Relaxed structures from a DFT study of one Al atom on free-standing monolayer 1H-MoSe2 with one Se vacancy in the upper face

They can include metastable forms and reference structures, such as a clean host or a free molecule. Learned potentials proposed many of the starting structures, and made any amorphous part.

A slab (AlMo27Se53, net moment 1 μB), relaxed in r2SCAN+rVV10:
81
Lattice="14.8664 8.5831 0 -14.8664 8.5831 0 0 0 17" pbc="T T F"
Se -5.006 2.913 6.806
Se -1.683 2.908 6.809
Se 9.834 5.683 6.82
Se 8.208 8.578 6.842
Se 14.837 8.576 6.839
Se -1.65 14.262 6.814
Se 1.611 2.858 6.876
Se 4.91 2.858 6.873
Se -6.658 5.736 6.862
Se -3.343 5.741 6.858
Se -0.028 5.733 6.864
Se 3.269 5.721 6.874
Se 6.568 5.721 6.876
Se -11.607 8.582 6.872
Se -8.31 8.583 6.873
Se -5.002 8.587 6.86
Se -1.684 8.585 6.861
Se 1.625 8.58 6.874
Se 4.921 8.582 6.874
Se 11.522 8.575 6.903
Se -6.661 11.43 6.862
Se -3.343 11.432 6.859
Se -0.024 11.427 6.86
Se 3.272 11.438 6.871
Se 6.568 11.441 6.875
Se 1.616 14.301 6.871
Se 4.912 14.304 6.871
Mo 1.603 0.943 8.525
Mo -1.663 1.032 8.465
Mo -3.347 3.815 8.498
Mo -0.051 3.826 8.518
Mo 3.264 3.815 8.532
Mo 6.566 3.807 8.528
Mo -8.305 6.676 8.53
Mo -5.002 6.684 8.518
Mo -1.684 6.683 8.518
Mo 1.619 6.675 8.532
Mo 4.918 6.677 8.533
Mo 8.242 6.668 8.517
Mo -9.96 9.536 8.534
Mo -6.652 9.533 8.526
Mo -3.343 9.529 8.518
Mo -0.033 9.531 8.526
Mo 3.274 9.535 8.535
Mo 6.576 9.529 8.527
Mo 9.84 9.626 8.467
Mo -5.007 12.384 8.511
Mo -1.677 12.382 8.509
Mo 1.617 12.388 8.525
Mo 4.916 12.398 8.531
Mo 8.229 12.412 8.516
Mo -3.336 15.136 8.463
Mo -0.06 15.246 8.512
Mo 3.263 15.26 8.53
Al 11.507 8.486 10.014
Se -4.975 2.88 10.18
Se -1.717 2.873 10.178
Se 1.6 2.859 10.178
Se 4.913 2.861 10.191
Se -6.646 5.728 10.181
Se -3.344 5.724 10.163
Se -0.042 5.725 10.183
Se 3.267 5.72 10.192
Se 6.58 5.723 10.178
Se 9.878 5.707 10.182
Se -11.616 8.581 10.191
Se -8.304 8.582 10.187
Se -4.995 8.583 10.18
Se -1.691 8.582 10.181
Se 1.618 8.581 10.188
Se 4.93 8.582 10.194
Se 8.269 8.587 10.172
Se 14.777 8.58 10.167
Se -6.648 11.439 10.184
Se -3.342 11.436 10.166
Se -0.036 11.437 10.182
Se 3.268 11.444 10.19
Se 6.578 11.446 10.178
Se -1.689 14.287 10.18
Se 1.602 14.304 10.174
Se 4.913 14.304 10.19
